Relaxed structures from a DFT study of Ir on Mo's site in free-standing monolayer 2H-MoSe2

They can include metastable forms and reference structures, such as a clean host or a free molecule. Learned potentials proposed many of the starting structures, and made any amorphous part.

A slab (IrMo35Se72, charge -1), relaxed in r2SCAN+rVV10:
108
Lattice="19.822 0 0 -9.911 17.1663 0 0 0 19" pbc="T T F"
Se 3.342 1.93 7.831
Se 6.622 1.904 7.848
Se 9.915 1.907 7.844
Se 13.215 1.906 7.843
Se -1.641 4.8 7.809
Se 1.65 4.776 7.821
Se 4.96 4.783 7.848
Se 8.264 4.77 7.845
Se 11.569 4.769 7.846
Se -3.3 7.636 7.843
Se 3.3 7.63 7.841
Se 6.609 7.632 7.844
Se 9.915 7.633 7.846
Se 13.219 7.631 7.844
Se -4.948 10.489 7.842
Se -1.651 10.49 7.84
Se 1.643 10.486 7.841
Se 4.943 10.479 7.843
Se 8.258 10.489 7.842
Se -6.577 13.345 7.809
Se -0.008 13.346 7.841
Se 3.276 13.335 7.838
Se 6.569 13.323 7.844
Se -3.302 13.352 7.85
Se 8.121 16.132 7.782
Se -4.95 16.208 7.82
Se -1.653 16.209 7.841
Se 1.636 16.207 7.843
Se 4.911 16.193 7.843
Se 16.527 1.901 7.856
Se 14.878 4.769 7.853
Se 0.002 7.631 7.85
Se 11.57 10.498 7.852
Se 9.909 13.359 7.853
Se 0.006 1.812 7.964
Se -8.338 16.266 7.961
Mo 3.399 0.06 9.5
Mo 1.752 2.914 9.501
Mo 4.976 2.873 9.5
Mo 8.27 2.863 9.501
Mo 11.566 2.86 9.501
Mo 14.866 2.853 9.501
Mo -1.685 2.963 9.501
Mo -3.28 5.736 9.501
Mo 0.001 5.716 9.501
Mo 3.289 5.732 9.501
Mo 6.615 5.73 9.5
Mo 9.915 5.724 9.501
Mo 13.22 5.725 9.501
Mo -4.951 8.585 9.501
Mo -1.653 8.59 9.501
Mo 1.655 8.586 9.501
Mo 4.95 8.578 9.5
Mo 8.26 8.585 9.5
Mo 11.569 8.585 9.5
Mo -3.298 11.44 9.5
Mo -0.005 11.441 9.501
Mo 3.289 11.435 9.5
Mo 6.592 11.427 9.5
Mo 9.905 11.445 9.5
Mo -6.584 11.457 9.5
Mo -8.192 14.226 9.499
Mo -4.961 14.309 9.5
Mo -1.648 14.306 9.5
Mo 1.637 14.297 9.501
Mo 4.915 14.282 9.5
Mo 8.211 14.271 9.5
Ir 9.64 17.007 9.5
Mo -3.302 17.148 9.5
Mo 6.554 17.137 9.501
Mo -0.007 17.163 9.501
Mo 3.282 17.162 9.501
Se 0.007 1.811 11.037
Se -8.337 16.266 11.038
Se 16.527 1.9 11.146
Se 14.878 4.769 11.149
Se 11.57 10.498 11.148
Se 9.909 13.359 11.146
Se 3.342 1.929 11.169
Se 6.622 1.904 11.153
Se 9.915 1.907 11.157
Se 13.214 1.906 11.159
Se -1.641 4.8 11.194
Se 1.651 4.775 11.18
Se 4.96 4.782 11.153
Se 8.264 4.77 11.156
Se 11.569 4.769 11.155
Se -3.3 7.637 11.159
Se 0.002 7.631 11.151
Se 3.301 7.63 11.16
Se 6.609 7.632 11.157
Se 9.915 7.633 11.155
Se 13.219 7.631 11.157
Se -4.948 10.49 11.158
Se -1.652 10.491 11.161
Se 1.643 10.486 11.16
Se 4.943 10.479 11.158
Se 8.258 10.49 11.158
Se -6.577 13.345 11.19
Se -0.008 13.346 11.16
Se 3.276 13.335 11.163
Se 6.569 13.323 11.157
Se -3.302 13.352 11.15
Se 8.122 16.132 11.218
Se -4.95 16.207 11.179
Se -1.653 16.209 11.16
Se 1.636 16.207 11.158
Se 4.912 16.193 11.157

A slab (IrMo35Se72, charge -1, net moment 2 μB), relaxed in r2SCAN+rVV10:
108
Lattice="19.822 0 0 -9.911 17.1663 0 0 0 19" pbc="T T F"
Se -0.035 2.098 7.62
Se -8.11 16.086 7.619
Se 3.324 1.918 7.71
Se 1.665 4.852 7.715
Se -4.875 16.18 7.714
Se 16.506 1.842 7.848
Se 6.632 1.906 7.753
Se 9.93 1.905 7.793
Se 13.222 1.894 7.824
Se -1.68 4.832 7.751
Se 4.968 4.789 7.754
Se 8.272 4.775 7.786
Se 11.569 4.765 7.807
Se 14.862 4.753 7.812
Se -3.314 7.642 7.791
Se 6.616 7.645 7.793
Se 9.912 7.635 7.806
Se 13.21 7.626 7.806
Se -0.002 7.664 7.771
Se 3.314 7.662 7.773
Se -4.949 10.474 7.79
Se -1.645 10.493 7.785
Se 1.659 10.506 7.792
Se 4.957 10.507 7.808
Se 8.252 10.502 7.824
Se 11.548 10.492 7.812
Se -6.565 13.294 7.751
Se -3.274 13.331 7.771
Se 0.018 13.348 7.792
Se 3.315 13.357 7.829
Se 9.849 13.372 7.846
Se -1.618 16.203 7.773
Se 1.668 16.204 7.808
Se 6.611 13.38 7.873
Se 4.982 16.2 7.874
Se 8.418 16.304 8.108
Ir 0.505 0.29 9.133
Mo 1.632 2.938 9.331
Mo -6.549 17.108 9.33
Mo -1.691 2.945 9.407
Mo 4.961 2.863 9.383
Mo 8.262 2.858 9.432
Mo -3.305 5.741 9.449
Mo 0.005 5.748 9.409
Mo 3.307 5.741 9.409
Mo 6.607 5.724 9.432
Mo -1.653 8.593 9.442
Mo 1.653 8.594 9.437
Mo 4.954 8.587 9.449
Mo -6.59 11.432 9.448
Mo -3.295 11.437 9.442
Mo 0 11.443 9.45
Mo -8.206 14.229 9.406
Mo -4.929 14.295 9.408
Mo -1.641 14.3 9.437
Mo -3.285 17.158 9.409
Mo 0.004 17.162 9.45
Mo 11.564 2.859 9.465
Mo 14.864 2.856 9.483
Mo 9.913 5.722 9.456
Mo 13.216 5.722 9.464
Mo -4.954 8.583 9.456
Mo 8.259 8.584 9.465
Mo 11.564 8.582 9.464
Mo 3.297 11.439 9.47
Mo 6.589 11.432 9.488
Mo 9.907 11.443 9.483
Mo 1.645 14.3 9.47
Mo 4.934 14.292 9.527
Mo 3.285 17.155 9.488
Mo 8.214 14.266 9.603
Mo 6.551 17.144 9.606
Se -0.025 1.878 10.936
Se -8.295 16.204 10.936
Se 3.275 1.889 10.983
Se 6.586 1.904 11.062
Se 9.897 1.906 11.105
Se 13.207 1.909 11.136
Se 16.55 1.943 11.146
Se -1.633 4.806 11.091
Se 1.654 4.764 11.052
Se 4.943 4.75 11.062
Se 8.248 4.761 11.095
Se 11.56 4.769 11.118
Se 14.874 4.779 11.121
Se -3.298 7.639 11.11
Se 0.005 7.632 11.086
Se 3.299 7.621 11.091
Se 6.6 7.617 11.105
Se 9.911 7.625 11.118
Se 13.218 7.63 11.119
Se -4.944 10.49 11.11
Se -1.651 10.49 11.105
Se 1.641 10.48 11.112
Se 4.938 10.47 11.13
Se 8.258 10.482 11.136
Se 11.576 10.49 11.12
Se -6.565 13.348 11.09
Se -0.013 13.345 11.112
Se 3.267 13.329 11.148
Se -3.298 13.353 11.086
Se 9.959 13.36 11.146
Se -4.957 16.215 11.052
Se -1.66 16.211 11.09
Se 1.626 16.206 11.13
Se 6.554 13.299 11.2
Se 4.883 16.191 11.201
Se 8.05 16.092 11.381

A slab (IrMo35Se72, charge -1, net moment 4 μB), relaxed in r2SCAN+rVV10:
108
Lattice="19.822 0 0 -9.911 17.1663 0 0 0 19" pbc="T T F"
Se 3.318 1.912 7.818
Se 6.623 1.908 7.835
Se 9.924 1.905 7.848
Se -0.027 1.975 7.826
Se 1.654 4.804 7.822
Se 4.96 4.775 7.837
Se 8.269 4.769 7.846
Se -1.66 4.865 7.778
Se 3.307 7.641 7.841
Se 6.612 7.633 7.849
Se 13.216 7.626 7.85
Se -3.311 7.652 7.845
Se 0.003 7.661 7.838
Se -4.952 10.488 7.843
Se -1.65 10.499 7.841
Se 1.65 10.498 7.845
Se -6.576 13.321 7.832
Se -3.285 13.342 7.838
Se 0.003 13.349 7.846
Se -8.143 16.13 7.756
Se -4.905 16.197 7.818
Se -1.635 16.208 7.84
Se 4.915 16.168 7.827
Se 13.23 1.893 7.862
Se 16.548 1.859 7.903
Se 11.574 4.761 7.855
Se 14.875 4.758 7.853
Se 9.914 7.629 7.852
Se 4.951 10.49 7.854
Se 8.253 10.495 7.861
Se 11.558 10.489 7.853
Se 3.294 13.34 7.864
Se 6.588 13.352 7.862
Se 9.895 13.362 7.869
Se 1.648 16.204 7.856
Se 8.35 16.278 8.05
Ir 0.388 0.121 9.394
Mo 1.661 2.901 9.464
Mo 4.964 2.86 9.482
Mo 8.268 2.859 9.499
Mo 11.571 2.852 9.51
Mo 14.87 2.859 9.515
Mo -1.654 3.048 9.479
Mo -3.295 5.748 9.499
Mo 3.302 5.733 9.491
Mo 6.611 5.721 9.499
Mo 9.917 5.72 9.506
Mo 13.225 5.722 9.508
Mo -0.009 5.755 9.488
Mo -4.958 8.592 9.505
Mo -1.652 8.601 9.5
Mo 1.655 8.596 9.5
Mo 4.954 8.58 9.506
Mo 8.261 8.581 9.509
Mo 11.567 8.58 9.508
Mo -6.597 11.436 9.503
Mo -3.299 11.443 9.501
Mo -0.003 11.446 9.505
Mo 3.293 11.433 9.513
Mo 6.589 11.438 9.519
Mo 9.912 11.441 9.514
Mo -8.213 14.264 9.49
Mo -4.932 14.297 9.49
Mo -1.645 14.302 9.501
Mo 1.639 14.297 9.514
Mo 4.929 14.293 9.533
Mo -6.56 17.137 9.46
Mo 3.293 17.142 9.52
Mo -3.286 17.163 9.491
Mo -0.002 17.164 9.506
Mo 8.214 14.239 9.558
Mo 6.467 17.064 9.553
Se -0.04 1.905 11.068
Se 3.3 1.902 11.118
Se 6.607 1.907 11.147
Se 16.571 1.894 11.129
Se 1.647 4.774 11.141
Se 4.951 4.762 11.144
Se -8.206 16.175 11.133
Se -4.936 16.21 11.144
Se 9.914 1.906 11.163
Se 13.226 1.901 11.169
Se 8.261 4.765 11.157
Se 11.572 4.764 11.161
Se 14.881 4.769 11.161
Se -1.646 4.85 11.198
Se -3.306 7.648 11.158
Se 0.004 7.648 11.153
Se 3.301 7.627 11.157
Se 6.608 7.623 11.161
Se 9.915 7.626 11.164
Se 13.219 7.628 11.164
Se -4.95 10.492 11.163
Se -1.653 10.495 11.163
Se 1.643 10.488 11.168
Se 4.945 10.477 11.171
Se 8.257 10.487 11.168
Se 11.568 10.487 11.164
Se -6.575 13.339 11.157
Se -3.294 13.349 11.157
Se -0.009 13.347 11.168
Se 3.277 13.331 11.176
Se 6.567 13.323 11.211
Se 9.934 13.355 11.169
Se -1.651 16.21 11.159
Se 1.633 16.205 11.171
Se 4.88 16.167 11.244
Se 8.21 16.181 11.205

A slab (IrMo35Se72, charge -1), relaxed in HSE06:
108
Lattice="19.6876 0 0 -9.8438 17.05 0 0 0 19" pbc="T T F"
Se 9.829 1.889 7.849
Se 16.359 1.937 7.844
Se -1.662 4.806 7.819
Se 1.628 4.761 7.843
Se -3.283 7.601 7.844
Se 3.279 7.587 7.849
Se 6.55 7.567 7.85
Se 13.122 7.576 7.848
Se -4.903 10.406 7.844
Se -1.626 10.427 7.846
Se 1.652 10.432 7.848
Se -6.513 13.207 7.819
Se 9.858 13.198 7.844
Se 0.016 13.264 7.848
Se 6.585 13.277 7.835
Se -4.907 16.079 7.842
Se -1.634 16.096 7.849
Se 4.947 16.113 7.835
Se 3.249 1.876 7.861
Se 6.543 1.883 7.852
Se 13.101 1.891 7.854
Se -0.074 1.982 7.873
Se 4.902 4.726 7.852
Se 8.187 4.727 7.851
Se 11.472 4.733 7.851
Se 14.751 4.757 7.855
Se 0.002 7.598 7.852
Se 9.835 7.568 7.851
Se 4.926 10.426 7.85
Se 8.188 10.4 7.854
Se 11.496 10.396 7.855
Se -3.262 13.252 7.852
Se 3.307 13.276 7.862
Se -8.166 15.995 7.874
Se 1.649 16.103 7.85
Se 8.397 16.216 8.023
Mo 16.348 0.077 9.503
Ir 0.33 0.192 9.502
Mo 4.899 2.829 9.499
Mo 8.186 2.831 9.499
Mo 11.463 2.838 9.5
Mo 1.61 2.894 9.5
Mo 14.729 2.859 9.501
Mo 17.913 2.972 9.501
Mo -3.282 5.724 9.5
Mo -0.012 5.705 9.5
Mo 3.269 5.694 9.499
Mo 6.545 5.673 9.499
Mo 9.829 5.675 9.499
Mo 13.11 5.69 9.5
Mo -4.919 8.526 9.499
Mo -1.641 8.542 9.499
Mo 1.645 8.541 9.5
Mo 4.919 8.528 9.5
Mo 8.19 8.507 9.5
Mo 11.483 8.508 9.5
Mo -6.528 11.345 9.5
Mo 9.841 11.326 9.501
Mo -3.266 11.358 9.499
Mo 0.012 11.373 9.5
Mo 3.291 11.371 9.501
Mo 6.555 11.378 9.501
Mo 11.531 14.026 9.501
Mo 8.242 14.12 9.503
Mo -4.909 14.187 9.499
Mo -1.625 14.204 9.499
Mo 1.649 14.214 9.5
Mo 4.96 14.23 9.502
Mo -6.532 16.998 9.499
Mo -3.279 17.033 9.499
Mo 0.001 17.045 9.5
Mo 3.288 17.038 9.501
Se 8.399 16.216 10.98
Se 3.25 1.876 11.138
Se 6.544 1.883 11.146
Se 9.828 1.889 11.149
Se 13.1 1.891 11.147
Se -0.074 1.983 11.128
Se 4.903 4.725 11.146
Se 8.187 4.726 11.147
Se 11.471 4.733 11.148
Se 14.751 4.758 11.146
Se 0.002 7.599 11.147
Se 6.55 7.566 11.15
Se 9.835 7.567 11.148
Se 8.188 10.399 11.148
Se 11.497 10.395 11.145
Se -3.262 13.252 11.147
Se 3.305 13.275 11.141
Se -8.165 15.995 11.126
Se -1.634 16.096 11.15
Se 16.359 1.939 11.159
Se -1.662 4.807 11.181
Se 1.629 4.761 11.157
Se -3.283 7.601 11.155
Se 3.279 7.587 11.15
Se 13.122 7.576 11.151
Se -4.902 10.406 11.154
Se -1.627 10.427 11.152
Se 1.651 10.431 11.152
Se 4.926 10.425 11.151
Se -6.511 13.207 11.181
Se 9.859 13.197 11.16
Se 0.015 13.264 11.152
Se 6.584 13.276 11.17
Se -4.907 16.079 11.157
Se 1.647 16.103 11.151
Se 4.945 16.113 11.17

A slab (IrMo35Se72, charge -1), relaxed in HSE06:
108
Lattice="19.6876 0 0 -9.8438 17.05 0 0 0 19" pbc="T T F"
Se -7.916 15.957 7.585
Se -0.068 1.922 7.773
Se 3.308 1.891 7.771
Se 6.596 1.899 7.8
Se 9.854 1.901 7.841
Se -1.677 4.741 7.815
Se 1.632 4.735 7.795
Se 4.928 4.751 7.813
Se 8.209 4.757 7.837
Se -3.288 7.576 7.845
Se -0.001 7.562 7.84
Se 3.285 7.577 7.838
Se 6.569 7.604 7.846
Se -4.905 10.402 7.839
Se -1.62 10.397 7.839
Se 1.655 10.411 7.847
Se -6.503 13.21 7.816
Se -3.22 13.22 7.809
Se 0.034 13.241 7.84
Se -4.766 16.054 7.75
Se -1.578 16.085 7.817
Se 1.653 16.092 7.85
Se 13.096 1.897 7.873
Se 16.312 1.873 7.882
Se 14.74 4.748 7.867
Se 11.476 4.754 7.856
Se 9.84 7.607 7.855
Se 13.113 7.597 7.857
Se 4.93 10.438 7.862
Se 8.208 10.466 7.872
Se 11.469 10.452 7.853
Se 3.298 13.266 7.875
Se 6.575 13.323 7.924
Se 9.782 13.352 7.894
Se 4.922 16.115 7.914
Se 8.31 16.266 8.147
Ir 0.587 0.052 9.204
Mo 1.605 2.828 9.408
Mo 4.938 2.836 9.432
Mo -8.124 14.249 9.43
Mo -4.845 14.191 9.443
Mo -6.427 16.965 9.366
Mo -3.223 17.042 9.447
Mo 8.203 2.849 9.475
Mo 11.461 2.858 9.508
Mo 14.714 2.863 9.53
Mo 17.914 2.871 9.477
Mo -3.283 5.696 9.499
Mo -0.004 5.651 9.471
Mo 3.27 5.662 9.467
Mo 6.559 5.695 9.48
Mo 9.836 5.706 9.499
Mo 13.106 5.71 9.509
Mo -4.918 8.529 9.5
Mo -1.639 8.511 9.492
Mo 1.642 8.51 9.489
Mo 4.921 8.525 9.497
Mo 8.204 8.551 9.506
Mo 11.477 8.557 9.505
Mo 0.012 11.349 9.494
Mo -6.542 11.356 9.487
Mo -3.257 11.351 9.484
Mo 3.279 11.36 9.512
Mo 6.556 11.382 9.525
Mo 9.856 11.421 9.516
Mo -1.612 14.19 9.476
Mo 1.639 14.201 9.509
Mo 0.011 17.046 9.489
Mo 3.239 17.044 9.527
Mo 16.296 0.064 9.632
Mo 4.9 14.215 9.561
Mo 8.159 14.269 9.633
Se -0.095 1.682 10.931
Se 3.277 1.846 11.028
Se -8.075 16.102 11.039
Se 6.555 1.89 11.101
Se 9.821 1.898 11.14
Se -1.641 4.728 11.147
Se 1.626 4.661 11.105
Se 4.912 4.71 11.107
Se 8.19 4.741 11.132
Se 0.004 7.542 11.127
Se 3.276 7.546 11.131
Se 6.56 7.58 11.143
Se -4.903 10.423 11.144
Se -1.628 10.401 11.142
Se 1.639 10.394 11.15
Se -3.249 13.247 11.125
Se 0.001 13.243 11.146
Se -6.51 13.274 11.093
Se -4.847 16.086 11.088
Se -1.623 16.092 11.124
Se 13.077 1.906 11.172
Se 16.347 1.962 11.209
Se 11.465 4.757 11.155
Se 14.746 4.774 11.159
Se -3.277 7.579 11.151
Se 9.839 7.6 11.153
Se 13.117 7.604 11.154
Se 4.916 10.409 11.16
Se 8.217 10.452 11.161
Se 11.494 10.455 11.155
Se 3.255 13.243 11.178
Se 6.525 13.25 11.215
Se 9.891 13.347 11.159
Se 1.612 16.094 11.166
Se 4.831 16.105 11.23
Se 7.949 16.047 11.415

A slab (IrMo35Se72, charge -1, net moment 2 μB), relaxed in HSE06:
108
Lattice="19.6876 0 0 -9.8438 17.05 0 0 0 19" pbc="T T F"
Se -0.035 2.095 7.627
Se -8.047 15.971 7.627
Se 3.3 1.905 7.721
Se 1.653 4.826 7.722
Se -4.837 16.068 7.722
Se 6.586 1.893 7.763
Se 9.86 1.892 7.802
Se 13.129 1.882 7.831
Se 8.214 4.742 7.794
Se 11.488 4.733 7.815
Se 14.758 4.723 7.819
Se -1.67 4.805 7.759
Se 4.933 4.757 7.763
Se -3.292 7.592 7.799
Se -0.003 7.615 7.78
Se 3.29 7.612 7.782
Se 6.569 7.593 7.802
Se 9.843 7.582 7.814
Se 13.119 7.574 7.814
Se -4.915 10.403 7.799
Se -1.634 10.423 7.794
Se 1.647 10.436 7.801
Se 4.922 10.435 7.816
Se 8.194 10.429 7.83
Se 11.469 10.419 7.819
Se -6.519 13.201 7.759
Se -3.251 13.24 7.78
Se 0.017 13.258 7.801
Se 3.291 13.267 7.836
Se -1.607 16.093 7.782
Se 1.654 16.094 7.816
Se 16.39 1.832 7.854
Se 6.563 13.286 7.876
Se 9.782 13.277 7.852
Se 4.944 16.091 7.877
Se 8.361 16.194 8.116
Ir 0.506 0.291 9.131
Mo 1.62 2.926 9.331
Mo -6.498 16.989 9.332
Mo 4.927 2.845 9.386
Mo 8.204 2.839 9.434
Mo -1.681 2.927 9.404
Mo -3.285 5.705 9.449
Mo 0.004 5.714 9.41
Mo 3.283 5.704 9.411
Mo 6.561 5.685 9.434
Mo -1.643 8.536 9.444
Mo 1.641 8.537 9.439
Mo -6.546 11.352 9.449
Mo -3.273 11.359 9.444
Mo -8.151 14.131 9.405
Mo -4.894 14.197 9.41
Mo -1.63 14.202 9.439
Mo -3.262 17.041 9.411
Mo 11.483 2.84 9.466
Mo 14.759 2.839 9.482
Mo 9.844 5.683 9.457
Mo 13.124 5.684 9.465
Mo -4.922 8.525 9.458
Mo 4.92 8.529 9.451
Mo 8.201 8.524 9.466
Mo 11.484 8.523 9.465
Mo 0 11.366 9.452
Mo 3.273 11.363 9.471
Mo 6.543 11.354 9.488
Mo 9.838 11.363 9.482
Mo 1.633 14.203 9.471
Mo 4.9 14.196 9.525
Mo 0.003 17.046 9.451
Mo 3.261 17.039 9.488
Mo 8.156 14.164 9.599
Mo 6.501 17.03 9.6
Se -0.024 1.872 10.928
Se -8.234 16.093 10.928
Se 3.249 1.876 10.974
Se 1.641 4.737 11.048
Se -4.92 16.103 11.049
Se 6.54 1.891 11.058
Se 9.829 1.893 11.1
Se 13.115 1.896 11.129
Se 16.436 1.934 11.136
Se 4.908 4.718 11.058
Se 8.191 4.729 11.09
Se 11.479 4.737 11.112
Se 14.77 4.747 11.113
Se -1.624 4.775 11.084
Se -3.277 7.588 11.104
Se 0.004 7.582 11.082
Se 3.276 7.571 11.086
Se 6.554 7.565 11.1
Se 9.842 7.573 11.112
Se 13.126 7.578 11.113
Se -4.911 10.418 11.104
Se -1.64 10.42 11.101
Se 1.629 10.411 11.107
Se 4.904 10.4 11.123
Se 8.2 10.41 11.128
Se 11.496 10.418 11.113
Se 3.246 13.24 11.141
Se -6.521 13.256 11.083
Se -3.276 13.262 11.082
Se -0.013 13.255 11.107
Se 9.892 13.267 11.136
Se -1.649 16.101 11.086
Se 1.614 16.097 11.123
Se 6.508 13.209 11.193
Se 4.849 16.081 11.193
Se 7.992 15.981 11.373

A slab (IrMo35Se72, charge -1), relaxed in HSE06:
108
Lattice="19.6876 0 0 -9.8438 17.05 0 0 0 19" pbc="T T F"
Se -0.033 2.095 7.629
Se -8.045 15.974 7.629
Se 3.3 1.905 7.726
Se 1.653 4.827 7.723
Se -4.837 16.067 7.724
Se 6.586 1.893 7.763
Se 9.86 1.892 7.801
Se 13.128 1.881 7.829
Se 8.214 4.742 7.794
Se 11.488 4.733 7.813
Se 14.757 4.72 7.819
Se -1.669 4.797 7.763
Se 4.933 4.757 7.763
Se -3.293 7.589 7.799
Se -0.005 7.613 7.779
Se 3.29 7.612 7.781
Se 6.569 7.593 7.801
Se 9.843 7.582 7.813
Se 13.119 7.574 7.813
Se -4.918 10.404 7.799
Se -1.637 10.422 7.793
Se 1.645 10.435 7.8
Se 4.921 10.435 7.814
Se 8.193 10.428 7.829
Se 11.467 10.42 7.82
Se -6.524 13.206 7.764
Se -3.253 13.239 7.78
Se 0.016 13.257 7.8
Se 3.29 13.266 7.833
Se -1.607 16.093 7.781
Se 1.654 16.094 7.814
Se 16.391 1.835 7.853
Se 6.564 13.286 7.875
Se 9.786 13.277 7.852
Se 4.945 16.091 7.876
Se 8.374 16.201 8.128
Ir 0.531 0.305 9.147
Mo 1.619 2.931 9.336
Mo -6.496 16.986 9.336
Mo 4.929 2.846 9.387
Mo 8.205 2.839 9.434
Mo -1.682 2.92 9.41
Mo -3.285 5.701 9.45
Mo 0.004 5.713 9.411
Mo 3.284 5.706 9.411
Mo 6.561 5.686 9.434
Mo -1.644 8.534 9.444
Mo 1.64 8.536 9.438
Mo 4.919 8.53 9.45
Mo -6.549 11.354 9.45
Mo -3.275 11.359 9.444
Mo -8.156 14.133 9.411
Mo -4.894 14.197 9.412
Mo -1.631 14.202 9.438
Mo -3.26 17.041 9.412
Mo 0.003 17.045 9.45
Mo 11.483 2.84 9.465
Mo 14.757 2.836 9.482
Mo 9.844 5.683 9.456
Mo 13.123 5.684 9.464
Mo 8.201 8.524 9.465
Mo 11.484 8.523 9.464
Mo 14.764 8.524 9.457
Mo -0.002 11.365 9.451
Mo 3.272 11.363 9.468
Mo 6.543 11.352 9.486
Mo 9.834 11.362 9.483
Mo 1.633 14.202 9.468
Mo 4.898 14.194 9.522
Mo 3.259 17.04 9.486
Mo 8.157 14.17 9.598
Mo 6.507 17.028 9.598
Se -0.018 1.883 10.94
Se -8.222 16.093 10.94
Se 3.252 1.878 10.976
Se 6.542 1.892 11.058
Se 9.829 1.892 11.099
Se 13.113 1.894 11.129
Se 16.434 1.933 11.137
Se 1.644 4.741 11.05
Se 4.909 4.72 11.058
Se 8.191 4.729 11.089
Se 11.479 4.736 11.111
Se 14.769 4.745 11.113
Se -1.624 4.772 11.084
Se -3.278 7.586 11.103
Se 0.003 7.582 11.082
Se 3.276 7.573 11.085
Se 6.554 7.566 11.098
Se 9.842 7.573 11.111
Se 13.126 7.578 11.113
Se -4.913 10.418 11.104
Se -1.642 10.419 11.1
Se 1.628 10.411 11.105
Se 4.903 10.4 11.122
Se 8.197 10.409 11.129
Se 11.494 10.417 11.113
Se 3.245 13.24 11.139
Se -6.523 13.257 11.085
Se -3.276 13.261 11.083
Se -0.013 13.254 11.105
Se 9.891 13.265 11.138
Se -4.915 16.103 11.051
Se -1.647 16.1 11.085
Se 1.614 16.095 11.122
Se 6.507 13.209 11.189
Se 4.849 16.081 11.19
Se 7.994 15.981 11.371

A slab (IrMo35Se72, charge -2, net moment 1 μB), relaxed in r2SCAN+rVV10:
108
Lattice="19.822 0 0 -9.911 17.1663 0 0 0 19" pbc="T T F"
Se 8.067 16.128 7.606
Se 13.19 1.908 7.841
Se 16.508 1.962 7.825
Se 4.941 10.474 7.847
Se 8.259 10.491 7.842
Se 3.274 13.332 7.828
Se 6.564 13.316 7.779
Se 9.967 13.375 7.84
Se 1.627 16.202 7.845
Se 4.889 16.202 7.776
Se 6.584 1.898 7.917
Se 9.891 1.903 7.873
Se 1.641 4.744 7.919
Se 4.936 4.743 7.915
Se -1.643 4.805 7.869
Se 8.243 4.761 7.883
Se 11.553 4.773 7.861
Se 14.865 4.79 7.861
Se -3.299 7.642 7.865
Se 0.003 7.622 7.891
Se 3.296 7.615 7.884
Se 6.597 7.619 7.871
Se 9.908 7.631 7.861
Se 13.214 7.638 7.859
Se -4.939 10.49 7.867
Se -1.645 10.486 7.869
Se 1.644 10.477 7.862
Se 11.575 10.499 7.86
Se -6.551 13.344 7.891
Se -3.286 13.345 7.891
Se -0.007 13.34 7.864
Se -4.928 16.201 7.926
Se -1.65 16.204 7.887
Se 3.271 1.872 8.001
Se -8.233 16.187 8.029
Se -0.072 1.826 8.08
Mo 16.448 0.017 9.38
Mo 4.937 14.299 9.449
Mo 8.222 14.294 9.373
Mo 8.256 2.856 9.545
Mo 11.552 2.861 9.512
Mo 14.838 2.862 9.494
Mo 6.6 5.724 9.543
Mo 9.907 5.726 9.521
Mo 13.207 5.732 9.513
Mo -3.299 5.751 9.527
Mo -4.953 8.587 9.52
Mo -1.653 8.591 9.533
Mo 1.653 8.59 9.537
Mo 4.951 8.587 9.525
Mo 8.256 8.589 9.511
Mo 11.561 8.59 9.514
Mo -6.583 11.431 9.53
Mo -3.286 11.432 9.535
Mo 0.005 11.438 9.525
Mo 3.297 11.44 9.505
Mo 6.59 11.441 9.488
Mo 9.906 11.453 9.496
Mo -1.631 14.293 9.541
Mo 1.648 14.297 9.506
Mo 3.278 17.148 9.488
Mo 0.008 17.156 9.528
Mo 1.613 2.928 9.642
Mo 4.958 2.857 9.594
Mo 18.058 2.967 9.565
Mo -0.004 5.734 9.565
Mo 3.296 5.733 9.564
Mo -8.187 14.224 9.577
Mo -4.908 14.285 9.574
Mo -3.268 17.149 9.572
Mo -6.51 17.079 9.657
Ir 0.625 0.271 9.836
Se 8.457 16.357 10.822
Se 16.467 1.858 11.139
Se 3.32 13.358 11.145
Se 6.619 13.395 11.099
Se 9.853 13.388 11.131
Se 4.982 16.208 11.104
Se 6.63 1.903 11.224
Se 9.924 1.903 11.183
Se 13.204 1.893 11.152
Se -1.688 4.83 11.237
Se 4.959 4.785 11.219
Se 8.265 4.776 11.189
Se 11.563 4.769 11.169
Se 14.855 4.764 11.161
Se -3.313 7.644 11.186
Se 6.611 7.647 11.18
Se 9.908 7.641 11.169
Se 13.208 7.633 11.171
Se -0.003 7.653 11.199
Se 3.309 7.655 11.199
Se -4.943 10.473 11.187
Se -1.637 10.487 11.192
Se 1.663 10.501 11.182
Se 4.958 10.51 11.165
Se 8.25 10.51 11.153
Se 11.547 10.5 11.166
Se -6.55 13.286 11.229
Se -3.258 13.32 11.21
Se 0.027 13.341 11.185
Se -1.604 16.196 11.207
Se 1.67 16.199 11.17
Se 3.318 1.909 11.263
Se -0.069 2.064 11.325
Se 1.653 4.833 11.259
Se -4.842 16.165 11.275
Se -8.055 16.056 11.394
